Relaxed structures: Fm-3m Pt(100) on Cmcm ScGe2(010)

2 cells of Pt(100) on 1 of ScGe2(010), with [010] along [001]; the film is strained by −1.7% and −4.0% in the plane and +4.2% along its normal. The learned potential PET-MAD placed the film on the substrate, for up to three pairs of terminations. DFT then relaxed up to 6 Å on each side of the interface, with the rest of the substrate held and the rest of the film rigid, and the same atoms of each slab alone.

The interface (8 Ge, 12 Pt and 4 Sc atoms), relaxed in r2SCAN+rVV10:
24
Lattice="3.7774 0 0 0 3.8681 0 0 0 38.4" pbc="T T F"
Ge 2.838 0.009 6.932
Ge 0.943 1.933 6.925
Sc 2.832 1.933 9.2
Ge 0.945 0 9.787
Ge 2.833 0 11.503
Sc 0.944 1.934 12.193
Ge 0.944 0 14.378
Ge 2.833 1.934 14.418
Sc 2.833 3.865 16.59
Ge 0.945 1.931 17.286
Ge 2.833 1.93 19.126
Sc 0.945 3.863 19.511
Pt 0.946 1.925 21.457
Pt 2.834 3.859 21.529
Pt 2.834 1.924 23.532
Pt 0.946 3.858 23.601
Pt 0.946 1.923 25.588
Pt 2.834 3.857 25.59
Pt 2.834 1.922 27.609
Pt 0.945 3.856 27.609
Pt 0.944 1.92 29.653
Pt 2.833 3.854 29.653
Pt 2.832 1.919 31.648
Pt 0.943 3.853 31.648

The slab of Cmcm ScGe2(010) alone (8 Ge and 4 Sc atoms), relaxed in r2SCAN+rVV10:
12
Lattice="3.7774 0 0 0 3.8681 0 0 0 25.6" pbc="T T F"
Ge 2.838 0.009 6.592
Ge 0.943 1.933 6.584
Sc 2.832 1.933 8.86
Ge 0.945 0 9.446
Ge 2.833 0 11.162
Sc 0.944 1.934 11.853
Ge 0.944 0 14.037
Ge 2.833 1.934 14.078
Sc 2.833 0 16.283
Ge 0.944 1.935 16.88
Ge 2.833 1.934 18.743
Sc 0.944 0 18.998

The strained slab of Fm-3m Pt(100) alone (12 Pt atoms), relaxed in r2SCAN+rVV10:
12
Lattice="3.7774 0 0 0 3.8681 0 0 0 24" pbc="T T F"
Pt 0.946 1.918 6.965
Pt 2.834 3.852 6.965
Pt 2.835 1.918 8.957
Pt 0.946 3.852 8.958
Pt 0.947 1.918 10.988
Pt 2.835 3.852 10.988
Pt 2.836 1.918 13.017
Pt 0.947 3.852 13.017
Pt 0.946 1.915 15.06
Pt 2.835 3.849 15.06
Pt 2.833 1.915 17.056
Pt 0.945 3.849 17.056

The interface (8 Ge, 12 Pt and 4 Sc atoms), relaxed in r2SCAN+rVV10:
24
Lattice="3.7774 0 0 0 3.8681 0 0 0 38.4" pbc="T T F"
Sc 2.828 0.001 6.829
Ge 0.939 1.934 7.047
Ge 2.831 1.931 8.88
Sc 0.942 3.862 9.614
Ge 2.833 0 11.806
Ge 0.944 1.934 11.765
Sc 2.833 1.934 13.99
Ge 0.944 0 14.681
Ge 2.833 0.002 16.351
Sc 0.943 1.937 17.137
Ge 0.941 0.005 19.284
Ge 2.829 1.939 19.297
Pt 3.767 0.967 21.393
Pt 1.887 2.913 21.393
Pt 1.881 0.977 23.472
Pt 3.771 2.908 23.473
Pt 3.768 0.976 25.5
Pt 1.881 2.913 25.5
Pt 1.879 0.978 27.526
Pt 3.768 2.912 27.526
Pt 3.767 0.975 29.569
Pt 1.878 2.909 29.569
Pt 1.877 0.975 31.565
Pt 3.766 2.909 31.565

The slab of Cmcm ScGe2(010) alone (8 Ge and 4 Sc atoms), relaxed in r2SCAN+rVV10:
12
Lattice="3.7774 0 0 0 3.8681 0 0 0 25.6" pbc="T T F"
Sc 2.828 0.001 6.588
Ge 0.939 1.934 6.806
Ge 2.831 1.931 8.639
Sc 0.942 3.862 9.373
Ge 0.944 1.934 11.524
Ge 2.833 0 11.565
Sc 2.833 1.934 13.749
Ge 0.944 0 14.44
Ge 2.833 0 16.151
Sc 0.944 1.935 16.828
Ge 0.944 0.002 19.146
Ge 2.832 1.935 19.154
